Relaxed structures from a DFT study of NH on S's site in free-standing monolayer 1T-HfS2

They can include metastable forms and reference structures, such as a clean host or a free molecule. Learned potentials proposed many of the starting structures, and made any amorphous part.

A slab (HHf36NS71, charge +2), relaxed in r2SCAN+rVV10:
109
Lattice="21.7999 0 0 -10.8999 18.8793 0 0 0 19" pbc="T T F"
S 1.276 1.61 7.644
S 0.218 3.443 7.643
S -3.654 10.469 7.847
S -5.476 13.626 7.847
S -1.823 13.631 7.846
S 16.313 1.028 7.921
S 19.829 0.959 7.88
S 9.073 1.089 7.94
S 12.702 1.059 7.931
S 18.226 4.14 7.904
S 14.525 4.185 7.922
S 12.701 7.325 7.947
S 16.36 7.309 7.899
S 0.021 10.463 7.889
S 3.663 10.459 7.94
S 10.878 10.482 7.947
S 14.514 10.477 7.904
S 1.835 13.628 7.884
S 5.452 13.616 7.931
S 9.071 13.632 7.923
S 12.694 13.659 7.9
S -3.644 16.812 7.889
S 0.004 16.8 7.884
S 3.63 16.779 7.917
S 7.231 16.759 7.921
S 10.882 16.86 7.904
S 5.369 1.05 8.044
S 7.22 4.191 8.041
S 10.873 4.195 7.983
S -1.716 7.286 7.954
S 1.778 7.27 8.044
S 5.423 7.303 8.041
S 9.05 7.322 8.008
S 7.253 10.464 7.983
S -7.265 16.896 7.954
S 3.554 4.149 8.148
Hf 7.349 0.011 9.348
Hf 16.33 3.134 9.32
Hf 18.17 6.252 9.308
Hf 16.329 9.42 9.334
Hf -1.871 9.493 9.274
Hf 1.868 9.504 9.348
Hf -3.641 12.581 9.283
Hf -0.001 12.595 9.279
Hf 14.506 12.577 9.335
Hf -5.431 15.658 9.274
Hf -1.809 15.726 9.279
Hf 1.805 15.725 9.321
Hf 9.063 15.721 9.32
Hf 12.684 15.756 9.308
Hf 21.663 0.068 9.38
Hf 19.974 2.993 9.378
Hf 12.708 3.145 9.391
Hf 10.903 6.294 9.416
Hf 14.536 6.282 9.361
Hf 9.087 9.441 9.416
Hf 12.708 9.434 9.361
Hf 3.641 12.604 9.358
Hf 7.261 12.578 9.392
Hf 10.892 12.593 9.362
Hf 5.428 15.717 9.368
Hf 7.191 18.835 9.37
Hf 0.02 18.876 9.358
Hf 3.609 18.867 9.368
Hf 5.445 3.162 9.483
Hf 9.084 3.159 9.454
Hf 3.645 6.28 9.483
Hf 7.27 6.294 9.484
Hf 5.461 9.433 9.454
Hf -0.004 6.546 9.603
Hf -7.049 18.749 9.603
Hf 1.74 3.102 9.706
N -0.077 2.053 10.338
S -1.751 5.131 10.709
S -3.618 8.372 10.732
S -5.443 11.541 10.734
S -1.832 11.542 10.725
S -7.274 14.705 10.732
S -3.637 14.668 10.725
S -0.025 14.669 10.737
S -9.148 17.942 10.71
S 10.912 2.071 10.831
S 14.554 2.095 10.797
S 18.175 2.062 10.803
S 12.743 5.24 10.823
S 16.39 5.225 10.77
S 10.918 8.4 10.835
S 14.55 8.386 10.786
S 1.785 11.553 10.776
S 5.434 11.56 10.831
S 9.093 11.561 10.823
S 12.722 11.553 10.786
S 3.599 14.672 10.793
S 7.275 14.702 10.798
S 10.903 14.727 10.771
S -1.819 17.794 10.776
S 1.79 17.805 10.793
S 5.397 17.799 10.819
S 9.057 17.854 10.804
S 3.572 2.009 10.925
S 7.271 2.054 10.865
S 1.71 5.234 10.924
S 5.434 5.235 10.939
S 9.097 5.239 10.886
S 3.598 8.416 10.865
S 7.27 8.404 10.886
S -0.034 8.525 10.891
S -5.351 17.733 10.891
H -0.188 1.99 11.357

A slab (HHf36NS71, charge +2), relaxed in r2SCAN+rVV10:
109
Lattice="21.7999 0 0 -10.8999 18.8793 0 0 0 19" pbc="T T F"
S 18.083 4.243 7.907
S 19.988 0.97 7.971
S 16.31 1.057 8.02
S 0.07 4.231 7.97
S 3.757 4.26 8.032
S -1.844 7.373 8.02
S 1.863 7.372 8.041
S -0.001 10.507 8.049
S 10.906 16.643 8.034
S 7.264 16.727 8.042
S 3.617 16.773 8.05
S 9.063 1.06 8.124
S 12.695 1.06 8.083
S 7.286 4.199 8.144
S 10.901 4.202 8.125
S 14.528 4.201 8.087
S 9.103 7.34 8.138
S 12.72 7.34 8.128
S 16.342 7.344 8.087
S 5.506 7.364 8.091
S -3.654 10.501 8.083
S 3.659 10.493 8.073
S 7.292 10.474 8.106
S 10.912 10.473 8.139
S 14.528 10.484 8.125
S -5.47 13.647 8.124
S -1.834 13.647 8.087
S 1.811 13.638 8.063
S 5.459 13.61 8.073
S 9.093 13.576 8.092
S 12.723 13.617 8.145
S -3.659 16.796 8.131
S -0.019 16.79 8.087
S 5.386 1.029 8.204
S -7.281 16.847 8.205
S 1.709 1.111 8.384
Hf 19.845 3.226 9.125
Hf 1.963 3.458 9.433
Hf -0.02 6.366 9.397
Hf 10.704 18.597 9.435
Hf 7.194 18.861 9.397
Hf 12.704 3.148 9.541
Hf 16.297 3.134 9.507
Hf -3.648 6.345 9.508
Hf 14.534 6.293 9.548
Hf 3.713 6.412 9.51
Hf -5.457 9.45 9.541
Hf -1.813 9.474 9.481
Hf 1.818 9.476 9.477
Hf 5.474 9.472 9.54
Hf 7.251 12.549 9.54
Hf -3.628 12.585 9.534
Hf -0.002 12.601 9.502
Hf 3.622 12.593 9.5
Hf 9.019 15.604 9.51
Hf -1.816 15.732 9.533
Hf 1.802 15.727 9.502
Hf 5.419 15.714 9.478
Hf 0.004 18.875 9.534
Hf 3.605 18.859 9.481
Hf 7.301 0.002 9.566
Hf 5.506 3.16 9.604
Hf 9.103 3.156 9.577
Hf 7.306 6.303 9.585
Hf 10.917 6.295 9.58
Hf 9.101 9.429 9.582
Hf 12.723 9.424 9.58
Hf 10.911 12.547 9.586
Hf 14.536 12.564 9.578
Hf -5.434 15.702 9.565
Hf 12.733 15.676 9.605
N 0.722 1.681 9.822
Hf -7.169 18.823 9.77
H 1.228 1.389 10.672
S 18.297 2.131 10.777
S -1.78 5.114 10.776
S 14.568 2.078 10.947
S 16.396 5.218 10.934
S 1.797 5.327 10.938
S -3.599 8.37 10.947
S -0.002 8.378 10.899
S -1.806 11.53 10.948
S 1.81 11.54 10.937
S 3.628 14.688 10.937
S 1.829 17.825 10.948
S 5.46 17.838 10.899
S 9.002 17.806 10.939
S 7.284 2.099 11.02
S 10.924 2.086 10.989
S 3.6 2.199 10.99
S 9.099 5.244 11.019
S 12.743 5.229 10.993
S 5.442 5.287 10.989
S 3.623 8.426 10.961
S 7.262 8.405 11.001
S 10.913 8.383 11.02
S 14.56 8.375 10.993
S -5.428 11.522 10.989
S 5.432 11.548 10.974
S 9.069 11.534 11.002
S 12.725 11.524 11.019
S -7.259 14.668 11.021
S -3.623 14.676 10.987
S 0.005 14.681 10.955
S 7.231 14.675 10.961
S 10.859 14.669 10.99
S -9.188 17.809 10.991
S -1.805 17.825 10.987
S -5.396 17.799 11.093

A slab (HHf36NS71, charge +2), relaxed in r2SCAN+rVV10:
109
Lattice="21.7999 0 0 -10.8999 18.8793 0 0 0 19" pbc="T T F"
S 1.831 0.903 7.696
S -0.114 4.176 7.723
S 3.736 4.176 7.747
S 17.949 4.277 7.813
S 1.822 7.355 7.828
S 5.414 1.054 7.937
S 7.423 4.259 7.872
S 5.5 7.35 7.934
S -1.89 7.358 7.888
S -0.006 10.504 7.918
S 3.652 10.507 7.941
S -7.259 16.661 7.875
S 9.103 1.065 8.014
S 16.349 1.058 8.031
S 20.079 1.062 8.016
S 9.106 7.338 8.042
S 16.289 7.341 8.006
S 14.512 10.445 8.012
S -3.669 10.484 7.965
S 7.292 10.495 8.007
S 10.894 10.453 8.034
S 12.705 13.532 7.958
S -5.452 13.605 7.971
S -1.818 13.636 7.971
S 9.088 13.644 8.02
S 1.831 13.65 7.984
S 5.471 13.655 8.011
S -3.631 16.773 7.967
S 0.014 16.785 8.002
S 3.653 16.787 8.023
S 7.296 16.801 8.024
S 10.907 16.759 7.961
S 12.722 1.063 8.052
S 10.909 4.201 8.067
S 14.489 4.203 8.054
S 12.697 7.326 8.07
Hf 1.801 3.151 8.872
Hf 19.705 3.302 9.031
Hf 5.665 3.266 9.094
Hf -0.014 6.315 9.222
Hf -7.284 18.739 9.209
Hf 3.626 6.3 9.269
Hf 1.816 9.446 9.323
Hf -1.811 9.454 9.339
Hf 12.717 15.653 9.332
Hf 18.197 0.01 9.436
Hf 18.109 6.385 9.411
Hf 5.439 9.453 9.38
Hf 16.326 9.463 9.445
Hf -3.623 12.57 9.405
Hf 0.007 12.59 9.396
Hf 3.639 12.594 9.419
Hf 14.531 12.561 9.429
Hf -5.434 15.675 9.407
Hf -1.813 15.723 9.412
Hf 1.827 15.723 9.45
Hf -10.776 18.842 9.376
Hf 0.005 18.85 9.444
Hf -3.633 18.859 9.387
Hf 9.147 3.126 9.503
Hf 12.703 3.142 9.508
Hf 16.251 3.138 9.484
Hf 10.897 6.301 9.531
Hf 14.506 6.305 9.516
Hf 7.29 6.367 9.456
Hf 12.707 9.431 9.497
Hf 9.09 9.46 9.477
Hf 7.266 12.59 9.451
Hf 10.898 12.568 9.454
Hf 5.471 15.739 9.461
Hf 9.104 15.723 9.462
Hf 3.64 18.854 9.457
N 1.042 1.782 10.471
S 1.775 5.091 10.539
S -1.785 5.148 10.656
S 5.386 5.139 10.707
S 0.007 8.319 10.73
S 2.79 1.82 10.817
S 7.146 2.14 10.767
S 18.27 2.2 10.759
S 3.6 8.319 10.757
S -3.598 8.391 10.845
S -1.804 11.507 10.821
S 1.813 11.491 10.811
S -7.262 14.663 10.828
S -3.635 14.675 10.849
S -9.032 17.696 10.762
S -5.519 17.861 10.77
S 9.188 17.912 10.843
S 10.883 2.069 10.934
S 14.539 2.084 10.933
S 9.037 5.236 10.909
S 16.38 5.253 10.881
S 7.219 8.388 10.884
S 10.883 8.399 10.94
S 14.544 8.402 10.924
S -5.434 11.533 10.869
S 5.436 11.514 10.855
S 9.073 11.538 10.903
S 12.723 11.542 10.896
S -0.007 14.667 10.855
S 3.644 14.674 10.877
S 7.289 14.696 10.895
S 10.929 14.674 10.86
S -1.856 17.83 10.855
S 1.818 17.82 10.892
S 5.498 17.856 10.889
S 12.71 5.235 10.955
H 0.603 2.179 11.304

A slab (HHf36NS71), relaxed in r2SCAN+rVV10:
109
Lattice="21.7999 0 0 -10.8999 18.8793 0 0 0 19" pbc="T T F"
S 1.852 1.028 7.815
S 19.948 1.028 7.815
S 0.001 4.237 7.815
S 5.468 1.052 7.929
S 16.333 1.052 7.929
S 3.633 4.195 7.903
S 18.169 4.195 7.903
S -1.827 7.356 7.93
S 1.828 7.356 7.93
S -7.259 16.766 7.929
S 7.26 16.765 7.929
S 10.9 16.783 7.903
S 9.088 1.053 7.975
S 12.713 1.053 7.975
S 7.272 4.2 7.964
S 10.901 4.198 7.986
S 14.53 4.2 7.964
S 5.457 7.344 7.964
S 9.086 7.343 7.986
S 12.715 7.343 7.986
S 16.345 7.343 7.964
S -3.637 10.49 7.974
S 0.001 10.493 7.97
S 3.639 10.491 7.975
S 7.269 10.487 7.985
S 10.901 10.486 7.986
S 14.532 10.487 7.984
S -5.45 13.63 7.974
S -1.817 13.635 7.979
S 1.819 13.635 7.98
S 5.451 13.63 7.974
S 9.085 13.629 7.963
S 12.716 13.63 7.963
S -3.629 16.78 7.969
S 0.001 16.784 7.98
S 3.63 16.78 7.969
Hf 3.627 0.004 9.321
Hf 18.173 0.004 9.321
Hf 0.001 0.094 9.288
Hf -1.736 3.101 9.29
Hf 1.736 3.101 9.291
Hf 0.002 6.287 9.322
Hf 7.263 0.004 9.401
Hf 10.901 0.003 9.416
Hf 14.538 0.004 9.401
Hf 5.422 3.149 9.359
Hf 9.077 3.147 9.416
Hf 12.724 3.146 9.416
Hf 16.377 3.15 9.359
Hf -3.621 6.269 9.36
Hf 3.624 6.269 9.359
Hf 7.261 6.289 9.409
Hf 10.901 6.292 9.425
Hf 14.541 6.29 9.41
Hf -5.446 9.434 9.415
Hf -1.817 9.435 9.401
Hf 1.819 9.435 9.401
Hf 5.447 9.435 9.415
Hf 9.083 9.441 9.424
Hf 12.719 9.441 9.424
Hf -7.269 12.593 9.414
Hf -3.635 12.585 9.415
Hf 0.001 12.584 9.413
Hf 3.636 12.585 9.416
Hf 7.271 12.593 9.415
Hf 10.9 12.594 9.408
Hf -5.454 15.735 9.4
Hf -1.818 15.734 9.413
Hf 1.819 15.734 9.413
Hf 5.455 15.735 9.401
Hf 9.1 15.756 9.358
Hf 12.701 15.755 9.358
N 0 2.098 10.161
S 3.557 2.1 10.762
S 7.235 2.104 10.826
S 14.566 2.104 10.827
S 18.243 2.099 10.762
S -1.78 5.177 10.762
S 1.781 5.177 10.762
S 5.422 5.228 10.819
S 16.379 5.228 10.819
S -3.622 8.36 10.826
S 0.001 8.354 10.81
S 3.623 8.36 10.826
S -1.816 11.527 10.846
S 1.817 11.527 10.846
S -7.287 14.709 10.825
S -3.642 14.689 10.845
S 0 14.684 10.849
S 3.643 14.689 10.846
S 7.289 14.709 10.826
S 10.901 14.717 10.818
S -5.482 17.849 10.809
S -1.825 17.836 10.846
S 1.826 17.836 10.846
S 5.483 17.849 10.809
S -9.123 17.895 10.761
S 9.123 17.895 10.762
S 10.901 2.1 10.852
S 9.074 5.242 10.854
S 12.727 5.242 10.854
S 7.261 8.384 10.853
S 10.901 8.392 10.861
S 14.541 8.384 10.853
S -5.451 11.537 10.85
S 5.453 11.536 10.851
S 9.087 11.547 10.852
S 12.715 11.547 10.852
H 0 2.096 11.185

A slab (HHf36NS71, charge +1, net moment 1 μB), relaxed in r2SCAN+rVV10:
109
Lattice="21.7999 0 0 -10.8999 18.8793 0 0 0 19" pbc="T T F"
S 1.85 1.031 7.812
S 19.951 1.03 7.811
S 0.002 4.234 7.812
S 5.466 1.051 7.917
S 16.335 1.051 7.918
S 3.628 4.193 7.896
S 7.27 4.199 7.948
S 14.531 4.199 7.948
S 18.171 4.194 7.895
S 5.455 7.343 7.948
S 16.346 7.343 7.949
S -1.826 7.354 7.919
S 1.827 7.355 7.918
S 9.086 13.63 7.948
S 12.716 13.631 7.949
S -7.26 16.767 7.918
S 7.262 16.767 7.918
S 10.901 16.786 7.896
S 9.088 1.051 7.957
S 12.714 1.052 7.958
S 10.901 4.197 7.967
S 9.086 7.343 7.968
S 12.716 7.343 7.968
S -3.636 10.49 7.96
S 0.001 10.492 7.955
S 3.638 10.49 7.959
S 7.269 10.488 7.967
S 10.901 10.487 7.968
S 14.533 10.488 7.968
S -5.45 13.63 7.959
S -1.817 13.634 7.964
S 1.818 13.634 7.964
S 5.451 13.631 7.958
S -3.629 16.779 7.954
S 0.001 16.782 7.963
S 3.631 16.78 7.954
Hf 3.626 0.004 9.313
Hf 18.175 0.004 9.314
Hf 0.001 0.095 9.289
Hf -1.736 3.102 9.289
Hf 1.735 3.102 9.292
Hf 5.422 3.148 9.348
Hf 16.377 3.149 9.348
Hf -3.621 6.269 9.349
Hf 0.003 6.286 9.315
Hf 3.624 6.269 9.349
Hf 9.1 15.756 9.348
Hf 12.7 15.755 9.348
Hf 7.263 0.003 9.386
Hf 10.901 0.002 9.399
Hf 14.539 0.004 9.387
Hf 9.076 3.146 9.398
Hf 12.724 3.146 9.399
Hf 7.261 6.289 9.392
Hf 10.901 6.291 9.406
Hf 14.541 6.29 9.393
Hf -5.446 9.434 9.4
Hf -1.817 9.434 9.388
Hf 1.818 9.435 9.388
Hf 5.448 9.435 9.399
Hf 9.082 9.44 9.407
Hf 12.719 9.441 9.407
Hf -7.269 12.593 9.4
Hf -3.635 12.585 9.401
Hf 0.001 12.584 9.399
Hf 3.636 12.585 9.4
Hf 7.271 12.593 9.399
Hf 10.9 12.594 9.392
Hf -5.455 15.735 9.387
Hf -1.818 15.734 9.398
Hf 1.819 15.734 9.398
Hf 5.456 15.735 9.387
N 0 2.098 10.164
S 3.563 2.1 10.757
S 7.238 2.104 10.812
S 10.901 2.1 10.834
S 14.564 2.104 10.813
S 18.239 2.099 10.756
S -1.782 5.181 10.756
S 1.784 5.182 10.758
S 5.425 5.229 10.806
S 9.075 5.242 10.836
S 12.726 5.242 10.837
S 16.376 5.229 10.807
S -3.623 8.362 10.814
S 0.001 8.356 10.799
S 3.625 8.362 10.813
S 7.261 8.384 10.837
S 10.9 8.391 10.844
S 14.54 8.384 10.837
S -5.451 11.536 10.836
S -1.816 11.528 10.832
S 1.818 11.528 10.832
S 5.453 11.536 10.835
S 9.087 11.546 10.837
S 12.714 11.546 10.837
S -7.286 14.707 10.813
S -3.641 14.689 10.832
S 0.001 14.684 10.835
S 3.643 14.689 10.831
S 7.287 14.706 10.813
S 10.901 14.714 10.807
S -5.479 17.848 10.798
S -1.824 17.836 10.831
S 1.826 17.836 10.831
S 5.481 17.848 10.798
S -9.12 17.892 10.756
S 9.121 17.892 10.756
H -0.003 2.098 11.189

A slab (HHf36NS71), relaxed in HSE06:
109
Lattice="21.8967 0 0 -10.9484 18.9631 0 0 0 19" pbc="T T F"
S 1.861 1.032 7.822
S 20.035 1.033 7.824
S 0 4.256 7.822
S 5.491 1.056 7.937
S 16.405 1.056 7.937
S 3.648 4.213 7.911
S 18.249 4.212 7.911
S -1.836 7.387 7.937
S 1.835 7.387 7.937
S -7.292 16.84 7.937
S 7.292 16.84 7.936
S 10.948 16.859 7.911
S 9.127 1.057 7.982
S 12.769 1.057 7.981
S 7.303 4.218 7.972
S 10.948 4.216 7.993
S 14.594 4.218 7.971
S 5.48 7.375 7.971
S 9.126 7.376 7.994
S 12.771 7.375 7.994
S 16.416 7.375 7.971
S -3.655 10.536 7.981
S 0 10.538 7.975
S 3.655 10.536 7.981
S 7.301 10.533 7.992
S 10.948 10.532 7.993
S 14.596 10.534 7.993
S -5.476 13.69 7.982
S -1.827 13.694 7.986
S 1.826 13.694 7.985
S 5.475 13.69 7.981
S 9.125 13.689 7.971
S 12.771 13.689 7.971
S -3.646 16.854 7.976
S 0 16.858 7.986
S 3.646 16.854 7.975
Hf 3.643 0.003 9.327
Hf 18.253 0.004 9.327
Hf 0 0.098 9.295
Hf -1.744 3.114 9.296
Hf 1.742 3.115 9.292
Hf 0.001 6.315 9.327
Hf 7.295 0.003 9.405
Hf 10.948 0.002 9.419
Hf 14.602 0.003 9.404
Hf 5.445 3.162 9.363
Hf 9.116 3.16 9.419
Hf 12.779 3.16 9.419
Hf 16.449 3.164 9.362
Hf 3.64 6.296 9.363
Hf 7.293 6.317 9.413
Hf 10.948 6.319 9.428
Hf 14.604 6.317 9.413
Hf 18.258 6.296 9.363
Hf -5.471 9.476 9.419
Hf -1.826 9.476 9.404
Hf 1.826 9.477 9.404
Hf 5.471 9.476 9.42
Hf 9.122 9.482 9.428
Hf 12.774 9.483 9.428
Hf -7.303 12.649 9.42
Hf -3.652 12.641 9.419
Hf 0 12.64 9.415
Hf 3.652 12.641 9.418
Hf 7.303 12.649 9.419
Hf 10.948 12.65 9.412
Hf -5.48 15.804 9.405
Hf -1.827 15.803 9.416
Hf 1.827 15.803 9.415
Hf 5.479 15.804 9.403
Hf 9.14 15.827 9.362
Hf 12.755 15.825 9.361
N 0 2.108 10.156
S 3.573 2.109 10.762
S 7.266 2.113 10.826
S 14.63 2.113 10.826
S 18.322 2.109 10.763
S -1.789 5.201 10.763
S 1.789 5.2 10.763
S 5.446 5.251 10.819
S 16.45 5.251 10.819
S -3.639 8.397 10.826
S 0 8.391 10.809
S 3.638 8.397 10.826
S -1.825 11.578 10.845
S 1.825 11.578 10.844
S 0 14.749 10.848
S -7.321 14.774 10.826
S -3.658 14.754 10.845
S 3.658 14.754 10.844
S 7.32 14.774 10.825
S 10.948 14.781 10.818
S -5.506 17.928 10.81
S -1.833 17.914 10.845
S 1.833 17.914 10.845
S 5.505 17.927 10.809
S -9.163 17.974 10.762
S 9.163 17.974 10.763
S 10.948 2.109 10.851
S 9.114 5.265 10.854
S 12.782 5.265 10.853
S 7.292 8.421 10.853
S 10.948 8.428 10.861
S 14.605 8.421 10.853
S -5.476 11.587 10.851
S 5.476 11.587 10.85
S 9.126 11.598 10.853
S 12.77 11.598 10.853
H 0.004 2.113 11.178

A slab (HHf36NS71, charge -1, net moment 1 μB), relaxed in r2SCAN+rVV10:
109
Lattice="21.7999 0 0 -10.8999 18.8793 0 0 0 19" pbc="T T F"
S 1.854 1.027 7.821
S 19.945 1.026 7.817
S 0 4.242 7.815
S 5.468 1.052 7.94
S 16.328 1.051 7.941
S 3.634 4.197 7.914
S 18.164 4.197 7.91
S -1.83 7.36 7.94
S 1.83 7.359 7.936
S -7.259 16.765 7.941
S 7.259 16.763 7.937
S 10.9 16.781 7.915
S 9.086 1.052 7.993
S 12.71 1.052 7.985
S 7.271 4.201 7.975
S 10.897 4.199 8.001
S 14.526 4.201 7.972
S 5.454 7.346 7.98
S 9.084 7.345 7.997
S 12.711 7.346 8.002
S 16.342 7.346 7.972
S -3.64 10.493 7.986
S -0.001 10.496 7.986
S 3.638 10.492 7.986
S 7.267 10.488 8.003
S 10.898 10.486 7.998
S 14.529 10.49 8.002
S -5.452 13.631 7.993
S -1.818 13.636 7.994
S 1.816 13.636 8
S 5.449 13.629 7.986
S 9.082 13.629 7.98
S 12.715 13.628 7.975
S -3.63 16.78 7.989
S -0.001 16.782 7.995
S 3.627 16.779 7.986
Hf 3.625 0.006 9.336
Hf 18.171 0 9.332
Hf -0.001 0.096 9.295
Hf -1.739 3.103 9.29
Hf 1.735 3.105 9.292
Hf 0.003 6.293 9.329
Hf 7.262 0.003 9.418
Hf 10.9 0.001 9.435
Hf 14.537 0.003 9.415
Hf 5.423 3.15 9.375
Hf 9.076 3.146 9.433
Hf 12.722 3.146 9.43
Hf 16.375 3.149 9.37
Hf -3.623 6.271 9.371
Hf 3.624 6.27 9.375
Hf 7.261 6.291 9.425
Hf 10.899 6.293 9.441
Hf 14.539 6.29 9.423
Hf -5.447 9.435 9.431
Hf -1.818 9.437 9.414
Hf 1.819 9.437 9.416
Hf 5.447 9.435 9.434
Hf 9.081 9.441 9.443
Hf 12.717 9.441 9.442
Hf -7.269 12.593 9.434
Hf -3.635 12.587 9.435
Hf 0.001 12.585 9.433
Hf 3.635 12.586 9.435
Hf 7.269 12.593 9.434
Hf 10.898 12.593 9.426
Hf -5.456 15.736 9.418
Hf -1.818 15.734 9.435
Hf 1.819 15.734 9.434
Hf 5.454 15.734 9.417
Hf 9.1 15.755 9.373
Hf 12.7 15.754 9.373
N 0 2.101 10.161
S 3.553 2.102 10.777
S 7.235 2.104 10.843
S 14.569 2.105 10.84
S 18.246 2.101 10.771
S -1.778 5.175 10.771
S 1.779 5.175 10.771
S 5.421 5.228 10.84
S 16.38 5.228 10.829
S -3.621 8.358 10.84
S 0 8.352 10.828
S 3.623 8.359 10.843
S -7.288 14.709 10.844
S 7.29 14.709 10.842
S 10.9 14.717 10.839
S -5.483 17.85 10.826
S -9.126 17.899 10.778
S 5.484 17.85 10.829
S 9.125 17.897 10.771
S 10.902 2.101 10.873
S 9.075 5.242 10.871
S 12.727 5.242 10.874
S 7.26 8.383 10.878
S 10.902 8.39 10.879
S 14.541 8.383 10.874
S -5.451 11.535 10.875
S -1.815 11.524 10.864
S 1.818 11.525 10.871
S 5.454 11.536 10.87
S 9.087 11.547 10.878
S 12.714 11.546 10.871
S -3.643 14.689 10.871
S 0.002 14.683 10.871
S 3.645 14.69 10.871
S -1.825 17.837 10.872
S 1.829 17.837 10.865
H -0.001 2.109 11.185

A slab (HHf36NS71, charge -2), relaxed in r2SCAN+rVV10:
109
Lattice="21.7999 0 0 -10.8999 18.8793 0 0 0 19" pbc="T T F"
S 1.855 1.028 7.819
S 19.943 1.028 7.815
S -0.001 4.242 7.816
S 5.469 1.052 7.938
S 16.327 1.052 7.939
S 3.634 4.197 7.916
S 18.165 4.197 7.912
S -1.83 7.361 7.94
S 1.829 7.359 7.935
S -7.259 16.764 7.94
S 7.258 16.762 7.936
S 10.899 16.78 7.916
S 9.086 1.053 7.99
S 12.71 1.052 7.984
S 7.271 4.2 7.974
S 10.898 4.199 8.002
S 14.526 4.2 7.971
S 5.454 7.347 7.978
S 9.085 7.345 7.995
S 12.712 7.346 7.999
S 16.343 7.347 7.971
S -3.639 10.493 7.985
S -0.001 10.496 7.987
S 3.638 10.492 7.985
S 7.267 10.489 8.004
S 10.899 10.487 7.996
S 14.53 10.49 8.003
S -5.451 13.631 7.991
S -1.818 13.636 7.992
S 1.815 13.636 7.996
S 5.449 13.629 7.984
S 9.082 13.63 7.979
S 12.715 13.63 7.974
S -3.63 16.78 7.988
S -0.001 16.783 7.992
S 3.626 16.779 7.986
Hf 3.628 0.004 9.338
Hf 18.168 0.001 9.333
Hf -0.002 0.093 9.291
Hf -1.739 3.103 9.294
Hf 1.736 3.103 9.294
Hf 0.001 6.292 9.335
Hf 7.263 0.004 9.419
Hf 10.899 0.002 9.436
Hf 14.535 0.003 9.417
Hf 9.076 3.147 9.434
Hf 12.721 3.147 9.433
Hf 16.374 3.15 9.373
Hf 5.424 3.151 9.377
Hf 3.623 6.271 9.377
Hf 7.261 6.291 9.427
Hf 10.899 6.293 9.443
Hf 14.539 6.291 9.425
Hf 18.176 6.272 9.374
Hf -5.447 9.436 9.434
Hf -1.818 9.437 9.418
Hf 1.818 9.438 9.418
Hf 5.446 9.436 9.435
Hf 9.081 9.442 9.443
Hf 12.717 9.442 9.443
Hf -7.27 12.593 9.435
Hf -3.635 12.587 9.437
Hf 0 12.586 9.435
Hf 3.634 12.586 9.436
Hf 7.269 12.593 9.436
Hf 10.899 12.594 9.428
Hf -5.455 15.735 9.42
Hf -1.819 15.734 9.436
Hf 1.818 15.734 9.434
Hf 5.453 15.734 9.418
Hf 9.097 15.754 9.378
Hf 12.7 15.754 9.378
N -0.001 2.099 10.162
S 3.551 2.102 10.782
S 7.234 2.105 10.847
S 14.568 2.106 10.844
S 18.246 2.101 10.778
S -1.78 5.174 10.779
S 1.779 5.174 10.777
S 5.42 5.229 10.846
S 16.38 5.228 10.836
S -3.622 8.358 10.845
S 0 8.353 10.836
S 3.623 8.359 10.846
S -7.288 14.71 10.847
S 7.289 14.71 10.846
S 10.899 14.719 10.846
S -9.128 17.901 10.782
S -5.483 17.85 10.832
S 5.483 17.851 10.835
S 9.125 17.9 10.776
S 10.901 2.102 10.879
S 9.074 5.243 10.876
S 12.727 5.243 10.88
S 7.26 8.385 10.882
S 10.901 8.391 10.882
S 14.54 8.384 10.879
S -5.453 11.536 10.88
S -1.816 11.526 10.871
S 1.816 11.526 10.877
S 5.452 11.537 10.875
S 9.086 11.548 10.883
S 12.714 11.547 10.877
S -3.644 14.691 10.876
S 0.001 14.684 10.873
S 3.643 14.691 10.875
S -1.827 17.837 10.877
S 1.828 17.837 10.87
H -0.001 2.097 11.185
